Relaxed structures from a DFT study of a Si vacancy near the interface of Si3N4 on Si(001)

They can include metastable forms and reference structures, such as a clean host or a free molecule. Learned potentials proposed many of the starting structures, and made any amorphous part.

A periodic cell (H18N72Si162, charge -2), relaxed in r2SCAN:
252
Lattice="11.5491 0 0 0 11.5491 0 0.5542 0.4135 28.1478" pbc="T T T"
H 7.236 2.566 0.001
N 6.894 3.533 0.039
N 11.428 5.034 0.092
Si 6.593 8.946 0.086
N 6.574 10.634 0.136
H 0.182 5.971 0.329
N 4.072 3.934 0.472
N 4.185 0.218 0.587
Si 9.766 0.447 0.839
Si 9.963 4.566 1.01
Si 9.757 8.458 0.996
Si 2.514 3.465 1.171
Si 5.676 3.802 1.237
Si 2.576 11.518 1.265
Si 2.852 7.718 1.366
Si 5.672 11.414 1.442
Si 5.247 7.822 1.583
Si 10.031 2.379 2.259
Si 2.173 5.661 2.398
Si 9.83 6.388 2.424
Si 9.692 10.183 2.524
Si 6.029 1.921 2.605
Si 5.924 5.799 2.554
Si 2.202 9.634 2.61
Si 2.31 1.809 2.731
Si 5.747 9.672 2.965
Si 8.086 2.163 3.743
Si 7.925 6.045 3.806
Si 0.251 6.058 3.782
Si 0.16 9.84 3.842
Si 0.275 2.196 3.861
Si 4.009 5.757 3.949
Si 7.87 9.836 3.976
Si 4.183 1.939 4.092
Si 3.867 9.701 4.269
Si 7.997 4.071 5.143
Si 0.185 0.229 5.204
Si 7.912 0.266 5.239
Si 0.332 4.155 5.255
Si 0.312 7.88 5.29
Si 7.902 7.882 5.279
Si 4.106 3.919 5.378
Si 3.994 7.679 5.401
Si 4.02 0.113 5.507
Si 9.902 4.077 6.547
Si 9.825 0.182 6.614
Si 6.102 4.084 6.595
Si 9.875 7.845 6.58
Si 2.015 0.201 6.69
Si 6.024 0.177 6.701
Si 5.995 7.761 6.652
Si 2.237 4.164 6.807
Si 2.173 7.688 6.87
Si 9.818 2.157 7.929
Si 2.047 2.143 7.985
Si 5.97 2.16 7.967
Si 9.934 5.954 7.982
Si 5.957 9.729 7.968
Si 2.074 9.768 7.97
Si 9.81 9.767 7.963
Si 5.841 5.898 8.071
Si 2.656 5.907 8.658
Si 7.899 5.948 9.225
Si 3.994 2.156 9.295
Si 7.893 2.155 9.309
Si 7.866 9.734 9.331
Si 3.998 9.771 9.313
Si 11.689 2.162 9.357
Si 0.338 5.939 9.372
Si 11.717 9.74 9.358
Si 3.77 4.247 10.377
Si 3.787 7.689 10.433
Si 4.004 0.187 10.581
Si 7.869 0.185 10.589
Si 11.697 0.179 10.621
Si 7.813 4.101 10.669
Si 7.805 7.788 10.693
Si 11.651 4.075 10.76
Si 11.668 7.815 10.768
Si 5.731 4.168 11.836
Si 2.086 0.209 11.947
Si 5.921 0.23 11.905
Si 5.742 7.776 11.907
Si 2.077 4.074 12.047
Si 9.771 11.675 11.956
Si 9.714 4.071 12.07
Si 9.715 7.789 12.086
Si 2.083 7.856 12.086
Si 5.799 2.206 13.196
Si 5.892 9.815 13.171
Si 2.105 2.116 13.328
Si 9.754 2.067 13.253
Si 9.743 9.758 13.338
Si 2.03 9.859 13.317
Si 2.088 5.936 13.548
Si 5.797 5.92 13.453
Si 9.746 5.921 13.568
Si 7.769 2.061 14.464
Si 4.011 10.018 14.537
Si 11.687 2.027 14.573
Si 7.778 9.728 14.611
Si 3.993 2.204 14.748
Si 11.661 9.782 14.697
Si 7.729 5.853 14.85
Si 11.721 5.927 14.953
Si 3.978 5.932 15.056
Si 4.083 8.219 15.943
Si 7.766 11.734 15.85
Si 7.826 3.76 16.043
Si 11.596 11.728 16.004
Si 3.984 0.287 16.086
Si 11.69 3.796 16.078
Si 7.719 7.867 16.101
Si 11.801 7.976 16.226
Si 3.973 3.815 16.533
H 9.554 9.78 17.13
Si 9.615 0.677 17.237
Si 9.763 3.161 17.25
Si 9.693 8.288 17.28
Si 5.871 8.534 17.434
Si 2.329 8.676 17.376
Si 5.988 11.708 17.363
Si 1.961 11.787 17.369
Si 6.149 3.226 17.623
Si 1.795 3.316 17.707
N 6.041 10.138 18.159
N 2.094 10.25 18.245
N 6.259 1.552 18.446
N 1.62 1.643 18.463
N 2.752 7.439 18.546
N 5.638 7.385 18.727
H 6.364 6.675 18.778
N 9.796 3.991 18.861
N 6.644 4.335 18.939
N 1.331 4.526 18.936
H 11.563 7.182 18.909
H 6.788 10.1 18.863
N 4.013 5.103 19.436
Si 4.167 6.838 19.395
N 11.116 9.888 19.416
Si 9.905 11.152 19.359
Si 1.34 7.336 19.538
Si 9.807 8.707 19.593
Si 8.222 4.065 19.661
Si 11.325 4.239 19.746
Si 1.23 10.15 19.775
Si 0.779 1.365 20.023
N 8.74 10.073 20.116
N 10.662 0.87 20.171
Si 6.414 1.686 20.201
Si 5.368 4.305 20.181
H 10.045 1.657 20.343
Si 2.465 4.897 20.259
N 7.827 2.615 20.605
N 0.504 2.916 20.648
N 1.616 8.739 20.551
N 5.111 2.709 20.703
N 1.74 6.337 20.816
N 1.584 11.536 20.8
H 4.02 10.256 20.866
N 9.303 7.758 20.983
H 6.146 8.685 21.024
N 8.397 5.042 21.083
N 4.152 7.179 21.176
N 10.954 5.057 21.263
N 6.002 0.563 21.501
Si 2.574 7.731 21.523
H 6.523 5.795 21.597
Si 8.363 9.218 21.599
N 5.782 5.109 21.658
Si 9.601 6.146 21.677
N 6.633 9.219 21.743
N 3.091 4.381 21.812
N 3.998 10.399 21.878
Si 11.26 3.477 22.038
Si 8.313 3.578 21.986
Si 4.901 1.795 22.158
Si 4.288 5.712 22.208
Si 2.658 11.475 22.219
Si 5.713 10.575 22.295
N 3.183 1.575 22.36
N 9.796 2.76 22.373
H 11.61 8.756 22.486
Si 2.518 3.108 22.834
H 11.047 11.552 22.811
N 11.324 7.967 23.055
N 2.425 8.078 23.114
N 0.834 3.04 23.216
N 8.983 9.537 23.231
N 9.303 6.413 23.415
N 8.013 3.803 23.703
N 5.459 2.026 23.819
Si 9.834 8.081 23.836
N 2.113 10.837 23.801
N 10.912 11.515 23.821
N 8.242 0.938 23.863
Si 9.124 2.409 23.901
N 4.234 5.945 23.917
Si 1.122 7.428 23.94
N 6.069 10.821 24.006
N 1.375 5.785 24.104
H 4.456 7.921 24.243
Si 9.247 11.074 24.19
Si 2.688 9.248 24.316
N 3.102 3.524 24.373
Si 6.609 0.877 24.457
H 0.616 5.275 24.547
Si 8.409 5.321 24.482
N 4.323 8.824 24.689
Si 12.008 2.741 24.846
Si 2.845 5.198 24.754
Si 0.823 11.537 24.784
N 7.061 6.295 24.886
Si 5.512 5.639 25.021
N 10.299 2.512 25.067
Si 4.485 2.79 25.074
N 1.427 8.433 25.329
Si 5.583 9.764 25.296
N 1.321 1.484 25.538
N 10.118 8.396 25.558
N 5.258 4.135 25.79
N 11.969 4.074 25.916
N 8.833 10.831 25.865
N 9.136 4.883 26.011
N 6.609 1.005 26.201
N 11.92 10.712 26.157
N 3.954 1.724 26.32
Si 10.323 3.718 26.255
N 7.007 8.834 26.284
Si 11.688 9.034 26.274
Si 6.792 7.073 26.45
Si 8.84 9.219 26.372
N 2.839 5.33 26.491
N 4.769 10.579 26.523
N 5.214 6.515 26.57
Si 5.067 0.629 27.02
Si 2.335 1.711 26.956
H 4.079 10.03 27.02
Si 4.468 5.057 27.082
Si 8.036 11.932 27.058
Si 1.444 4.567 27.175
H 10.251 3.242 27.632
Si 8.622 5.084 27.696
N 7.823 6.58 27.683
Si 12.03 11.071 27.842
N 9.083 1.302 27.93
N 2.092 3.177 27.947
N 11.632 9.241 28.034
N 2.073 11.875 28.006
H 8.396 7.312 28.093
H 3.027 8.309 28.08
N 8.874 8.998 28.081

A periodic cell (H18N72Si162, charge -2), relaxed in r2SCAN:
252
Lattice="11.5491 0 0 0 11.5491 0 0.5542 0.4135 28.1478" pbc="T T T"
N 6.861 3.505 0.036
N 11.393 5.002 0.104
Si 6.565 8.921 0.07
N 6.544 10.609 0.131
H 0.126 5.947 0.334
N 4.042 3.909 0.476
N 4.153 0.188 0.583
Si 9.709 0.408 0.848
Si 9.92 4.522 1.007
Si 9.722 8.428 0.987
Si 2.483 3.438 1.171
Si 5.646 3.769 1.236
Si 2.546 11.489 1.263
Si 2.819 7.689 1.354
Si 5.639 11.381 1.437
Si 5.215 7.791 1.565
Si 9.967 2.321 2.254
Si 2.134 5.632 2.384
Si 9.77 6.355 2.407
Si 5.887 5.77 2.544
Si 9.635 10.126 2.542
Si 5.989 1.882 2.602
Si 2.172 9.598 2.611
Si 2.272 1.775 2.727
Si 5.711 9.633 2.955
Si 0.188 6.013 3.74
Si 0.206 2.099 3.824
Si 8.031 2.109 3.76
Si 7.873 6.006 3.813
Si 0.119 9.804 3.831
Si 3.973 5.718 3.933
Si 7.807 9.763 4.012
Si 4.146 1.886 4.091
Si 3.844 9.661 4.27
Si 7.924 4.031 5.148
Si 0.194 4.064 5.143
Si 0.176 0.164 5.23
Si 0.219 7.842 5.239
Si 7.885 0.204 5.258
Si 7.801 7.798 5.341
Si 4.052 3.877 5.355
Si 3.95 7.627 5.396
Si 4.007 11.613 5.522
Si 9.83 4.032 6.535
Si 9.81 0.15 6.626
Si 2.058 3.988 6.615
Si 6.034 3.982 6.614
Si 9.808 7.827 6.577
Si 2.021 0.124 6.731
Si 6.008 0.103 6.726
Si 2.078 7.666 6.779
Si 5.875 7.656 6.768
Si 9.813 2.131 7.94
Si 2.075 2.091 8.001
Si 5.948 2.079 7.994
Si 9.815 5.931 7.95
Si 2.095 9.676 8.017
Si 5.943 9.663 8.019
Si 9.807 9.741 7.977
Si 2.216 5.731 8.209
Si 5.825 5.719 8.21
Si 7.895 2.154 9.322
Si 4.013 2.357 9.327
Si 7.889 5.92 9.306
Si 11.716 5.909 9.326
Si 11.705 2.158 9.352
Si 4.017 9.656 9.389
Si 7.876 9.719 9.36
Si 11.724 9.727 9.373
Si 4.034 5.066 10.04
Si 4.015 0.237 10.522
Si 7.885 0.187 10.601
Si 11.724 0.183 10.623
Si 7.882 4.077 10.737
Si 4.019 7.582 10.722
Si 7.861 7.796 10.749
Si 11.725 4.076 10.76
Si 11.743 7.796 10.755
Si 5.769 4.289 11.81
Si 2.132 0.274 11.928
Si 5.919 0.288 11.89
Si 2.264 4.287 11.865
Si 9.799 11.689 11.959
Si 9.803 4.078 12.091
Si 9.799 7.788 12.101
Si 2.142 7.868 12.133
Si 5.899 7.869 12.113
Si 2.197 2.274 13.194
Si 5.824 2.292 13.154
Si 5.971 9.931 13.249
Si 9.804 2.08 13.266
Si 9.798 9.774 13.341
Si 2.082 9.916 13.3
Si 5.899 5.94 13.531
Si 9.804 5.931 13.594
Si 2.122 5.958 13.574
Si 7.794 2.103 14.446
Si 11.783 2.103 14.513
Si 4.047 10.06 14.555
Si 4.022 2.263 14.713
Si 7.854 9.787 14.652
Si 11.721 9.823 14.69
Si 7.806 5.881 14.911
Si 11.768 5.959 14.981
Si 4.026 5.963 15.069
Si 7.827 0.242 15.864
Si 4.118 8.249 15.95
Si 11.674 0.241 15.962
Si 4.013 0.346 16.072
Si 7.865 3.777 16.057
Si 11.726 3.826 16.077
Si 7.763 7.909 16.127
Si 11.841 8.019 16.23
Si 4 3.846 16.527
H 9.6 9.827 17.147
Si 9.688 0.718 17.221
Si 9.802 3.181 17.251
Si 9.736 8.335 17.285
Si 6.021 11.745 17.35
Si 2.005 0.272 17.372
Si 5.899 8.566 17.444
Si 2.363 8.706 17.38
Si 6.168 3.253 17.622
Si 1.821 3.339 17.708
N 6.062 10.177 18.153
N 2.124 10.28 18.247
N 6.273 1.579 18.444
N 1.644 1.667 18.471
N 2.78 7.463 18.549
N 5.66 7.424 18.747
H 6.396 6.726 18.812
N 9.816 4.012 18.862
N 6.657 4.359 18.943
N 1.347 4.545 18.939
H 11.587 7.204 18.898
H 6.809 10.145 18.858
Si 9.935 11.172 19.35
N 4.029 5.126 19.444
Si 4.188 6.861 19.404
N 11.142 9.907 19.421
Si 1.361 7.357 19.53
Si 9.833 8.725 19.593
Si 8.236 4.079 19.655
Si 11.341 4.26 19.749
Si 1.254 10.171 19.773
Si 0.795 1.385 20.024
N 8.764 10.092 20.107
N 10.679 0.887 20.18
Si 6.419 1.703 20.198
Si 5.383 4.324 20.185
H 10.059 1.675 20.332
Si 2.477 4.915 20.258
N 1.636 8.758 20.548
N 7.835 2.628 20.599
N 0.514 2.935 20.65
N 5.118 2.727 20.706
N 1.747 6.355 20.812
N 1.596 11.553 20.802
H 4.009 10.262 20.868
N 9.312 7.772 20.977
H 6.159 8.716 20.983
N 8.403 5.053 21.08
N 4.161 7.19 21.191
N 10.96 5.071 21.269
N 6 0.575 21.497
Si 2.581 7.743 21.524
H 6.52 5.815 21.615
Si 8.368 9.233 21.582
N 5.787 5.119 21.672
Si 9.604 6.157 21.675
N 6.639 9.236 21.718
N 3.089 4.391 21.814
N 3.997 10.406 21.88
Si 11.257 3.486 22.037
Si 8.313 3.589 21.979
Si 4.899 1.806 22.154
Si 4.287 5.718 22.215
Si 2.658 11.484 22.223
Si 5.713 10.583 22.283
N 3.183 1.584 22.359
N 9.793 2.769 22.37
H 11.598 8.747 22.474
Si 2.512 3.114 22.83
H 11.035 11.546 22.811
N 11.312 7.965 23.052
N 2.413 8.079 23.115
N 0.828 3.039 23.215
N 8.973 9.539 23.226
N 9.286 6.416 23.414
N 8.001 3.802 23.695
N 5.447 2.024 23.823
Si 9.819 8.081 23.828
N 2.104 10.84 23.805
N 10.898 11.509 23.821
N 8.229 0.937 23.862
Si 9.113 2.407 23.891
N 4.219 5.941 23.926
Si 1.11 7.427 23.936
N 6.061 10.816 23.999
N 1.36 5.785 24.107
H 4.44 7.913 24.232
Si 9.232 11.07 24.186
Si 2.675 9.248 24.316
N 3.085 3.521 24.376
Si 6.595 0.873 24.453
H 0.598 5.276 24.546
Si 8.394 5.316 24.476
N 4.31 8.814 24.684
Si 11.995 2.736 24.841
Si 2.828 5.194 24.759
Si 0.805 11.53 24.786
N 7.042 6.283 24.89
Si 5.494 5.625 25.028
N 10.286 2.503 25.059
Si 4.465 2.78 25.076
N 1.411 8.433 25.328
Si 5.568 9.757 25.284
N 1.299 1.476 25.54
N 10.1 8.386 25.553
N 5.238 4.122 25.798
N 11.95 4.069 25.913
N 8.806 10.817 25.859
N 9.114 4.867 26.009
N 6.583 0.991 26.199
Si 10.306 3.705 26.25
N 11.891 10.704 26.16
N 3.928 1.712 26.322
N 6.987 8.819 26.282
Si 11.667 9.025 26.27
Si 8.82 9.206 26.364
N 2.816 5.318 26.5
Si 6.773 7.057 26.452
N 4.747 10.565 26.511
N 5.196 6.5 26.578
Si 5.04 0.613 27.014
Si 2.309 1.695 26.958
H 4.062 10.009 27.005
Si 4.445 5.042 27.087
Si 8.003 11.911 27.051
Si 1.418 4.553 27.179
H 10.235 3.21 27.62
Si 8.589 5.056 27.691
N 7.801 6.559 27.687
Si 11.997 11.05 27.848
N 9.047 1.279 27.926
N 2.062 3.159 27.949
N 11.603 9.22 28.033
N 2.039 11.858 28.007
H 7.758 2.952 28.14
H 8.384 7.285 28.091
H 2.99 8.285 28.069
N 8.848 8.98 28.072

A periodic cell (H18N72Si162, charge -1, net moment 1 μB), relaxed in r2SCAN:
252
Lattice="11.5491 0 0 0 11.5491 0 0.5542 0.4135 28.1478" pbc="T T T"
N 6.862 3.512 0.038
N 11.396 5.008 0.108
Si 6.564 8.927 0.065
N 6.548 10.615 0.135
H 0.119 5.961 0.319
N 4.04 3.918 0.476
N 4.154 0.194 0.585
Si 9.708 0.414 0.845
Si 9.919 4.533 1.003
Si 9.721 8.436 0.986
Si 2.483 3.444 1.167
Si 5.644 3.778 1.232
Si 2.547 11.494 1.262
Si 2.817 7.694 1.351
Si 5.64 11.386 1.436
Si 5.213 7.799 1.562
Si 9.969 2.336 2.247
Si 2.131 5.639 2.381
Si 9.767 6.365 2.408
Si 5.884 5.779 2.541
Si 9.627 10.134 2.542
Si 5.988 1.892 2.597
Si 2.171 9.602 2.608
Si 2.272 1.783 2.725
Si 5.707 9.639 2.955
Si 8.032 2.121 3.748
Si 0.188 6.032 3.737
Si 0.209 2.124 3.816
Si 7.869 6.019 3.812
Si 0.114 9.821 3.821
Si 3.97 5.731 3.931
Si 7.8 9.762 4.015
Si 4.146 1.903 4.087
Si 3.841 9.665 4.27
Si 7.931 4.042 5.138
Si 0.201 4.088 5.143
Si 0.169 0.188 5.211
Si 7.891 0.215 5.239
Si 0.206 7.865 5.231
Si 4.053 3.893 5.355
Si 3.94 7.632 5.402
Si 7.782 7.798 5.356
Si 4.006 11.625 5.507
Si 9.835 4.041 6.528
Si 9.809 0.157 6.613
Si 2.068 4.042 6.626
Si 6.04 3.996 6.606
Si 9.799 7.834 6.574
Si 6.014 0.103 6.697
Si 2.014 0.155 6.703
Si 5.849 7.645 6.798
Si 2.061 7.698 6.772
Si 9.819 2.135 7.924
Si 9.814 5.935 7.941
Si 2.048 2.124 7.973
Si 5.991 2.081 7.96
Si 2.07 9.72 7.993
Si 5.952 9.681 8.005
Si 9.801 9.751 7.966
Si 2.202 5.797 8.23
Si 5.831 5.692 8.251
Si 4.027 2.294 9.247
Si 7.914 2.147 9.316
Si 11.699 2.162 9.348
Si 7.901 5.917 9.308
Si 11.704 5.925 9.325
Si 4.008 9.803 9.333
Si 7.878 9.726 9.354
Si 11.714 9.745 9.364
Si 4.084 4.575 10.124
Si 7.893 0.185 10.6
Si 11.718 0.19 10.62
Si 4.016 0.289 10.566
Si 7.914 4.065 10.727
Si 11.727 4.08 10.743
Si 7.87 7.799 10.733
Si 11.715 7.812 10.742
Si 3.988 7.874 10.725
Si 2.114 0.269 11.938
Si 5.94 0.273 11.901
Si 2.254 4.227 11.877
Si 5.83 4.202 11.851
Si 9.801 11.688 11.964
Si 9.821 4.073 12.099
Si 9.79 7.794 12.105
Si 2.105 7.877 12.12
Si 5.908 7.854 12.082
Si 2.191 2.242 13.23
Si 5.848 2.24 13.204
Si 5.968 9.911 13.249
Si 9.812 2.074 13.271
Si 9.795 9.775 13.345
Si 2.073 9.915 13.31
Si 5.879 5.926 13.506
Si 2.147 5.952 13.546
Si 9.805 5.93 13.588
Si 7.818 2.086 14.471
Si 11.777 2.091 14.534
Si 4.045 10.048 14.554
Si 4.026 2.245 14.732
Si 7.853 9.777 14.656
Si 11.712 9.818 14.698
Si 7.798 5.871 14.891
Si 11.78 5.949 14.957
Si 4.027 5.953 15.069
Si 7.832 11.775 15.877
Si 4.119 8.24 15.95
Si 11.669 11.781 15.976
Si 4.014 0.327 16.081
Si 7.863 3.775 16.059
Si 11.728 3.824 16.08
Si 7.762 7.895 16.121
Si 11.848 8.006 16.221
Si 4 3.837 16.537
H 9.609 9.807 17.123
Si 9.688 0.713 17.234
Si 9.802 3.184 17.255
Si 9.74 8.317 17.282
Si 2.003 0.263 17.378
Si 5.901 8.555 17.446
Si 2.364 8.697 17.382
Si 6.024 11.735 17.358
Si 6.171 3.246 17.628
Si 1.819 3.334 17.715
N 6.066 10.165 18.152
N 2.122 10.271 18.245
N 6.274 1.574 18.445
N 1.643 1.661 18.47
N 2.777 7.454 18.545
N 5.658 7.411 18.74
H 6.395 6.715 18.814
N 9.815 4.011 18.862
N 6.657 4.353 18.942
N 1.347 4.54 18.938
H 11.588 7.198 18.895
H 6.804 10.131 18.867
N 4.028 5.118 19.441
Si 4.186 6.853 19.405
N 11.141 9.9 19.415
Si 9.935 11.165 19.359
Si 1.361 7.349 19.533
Si 9.832 8.72 19.594
Si 8.236 4.077 19.659
Si 11.341 4.257 19.753
Si 1.253 10.165 19.775
Si 0.795 1.38 20.03
N 8.762 10.087 20.105
N 10.679 0.882 20.184
Si 6.42 1.699 20.204
Si 5.382 4.318 20.188
Si 2.478 4.909 20.261
H 10.058 1.666 20.351
N 1.637 8.751 20.545
N 7.835 2.625 20.599
N 5.118 2.721 20.705
N 0.514 2.931 20.651
N 1.749 6.349 20.813
N 1.598 11.548 20.801
H 4.01 10.261 20.87
N 9.31 7.768 20.975
H 6.153 8.702 20.998
N 8.403 5.051 21.08
N 4.161 7.186 21.187
N 10.961 5.068 21.269
N 6.001 0.571 21.499
Si 2.582 7.739 21.526
H 6.522 5.811 21.613
Si 8.367 9.228 21.586
N 5.788 5.116 21.671
Si 9.604 6.155 21.677
N 6.638 9.233 21.721
N 3.092 4.386 21.814
N 3.997 10.403 21.883
Si 11.257 3.484 22.04
Si 8.313 3.587 21.982
Si 4.898 1.802 22.156
Si 4.288 5.714 22.216
Si 2.659 11.48 22.227
Si 5.712 10.58 22.287
N 3.182 1.581 22.36
N 9.793 2.767 22.371
H 11.598 8.755 22.484
Si 2.512 3.112 22.833
H 11.036 11.545 22.814
N 11.311 7.964 23.05
N 2.413 8.079 23.115
N 0.828 3.038 23.217
N 8.974 9.539 23.226
N 9.288 6.416 23.414
N 8.002 3.803 23.697
N 5.446 2.025 23.823
Si 9.82 8.081 23.83
N 2.103 10.84 23.807
N 10.898 11.511 23.823
N 8.229 0.937 23.863
Si 9.113 2.407 23.895
N 4.219 5.941 23.925
Si 1.11 7.427 23.936
N 6.061 10.816 24.002
N 1.36 5.784 24.104
H 4.44 7.915 24.238
Si 9.232 11.072 24.187
Si 2.675 9.247 24.317
N 3.085 3.521 24.378
Si 6.595 0.874 24.454
H 0.598 5.275 24.544
Si 8.394 5.319 24.477
N 4.308 8.816 24.688
Si 11.994 2.737 24.843
Si 2.827 5.195 24.757
Si 0.805 11.531 24.788
N 7.042 6.287 24.89
Si 5.495 5.628 25.027
N 10.285 2.505 25.063
Si 4.466 2.782 25.077
N 1.41 8.432 25.328
Si 5.566 9.759 25.287
N 1.298 1.478 25.543
N 10.1 8.388 25.555
N 5.239 4.125 25.798
N 11.949 4.072 25.914
N 8.809 10.822 25.861
N 9.114 4.872 26.011
N 6.583 0.994 26.2
N 11.892 10.705 26.163
N 3.928 1.717 26.325
Si 10.305 3.709 26.251
N 6.987 8.823 26.285
Si 11.667 9.026 26.271
Si 8.821 9.209 26.364
N 2.815 5.322 26.499
Si 6.772 7.061 26.451
N 4.749 10.568 26.517
N 5.195 6.504 26.578
Si 5.04 0.617 27.014
Si 2.309 1.7 26.958
H 4.053 10.017 27.002
Si 4.444 5.047 27.085
Si 8.004 11.916 27.05
Si 1.417 4.559 27.177
H 10.236 3.222 27.625
Si 8.588 5.063 27.689
N 7.797 6.564 27.691
Si 11.999 11.052 27.849
N 9.046 1.287 27.927
N 2.061 3.164 27.951
N 11.604 9.222 28.036
N 2.038 11.864 28.012
H 7.757 2.958 28.14
H 8.384 7.291 28.087
H 2.985 8.289 28.068
N 8.847 8.984 28.073
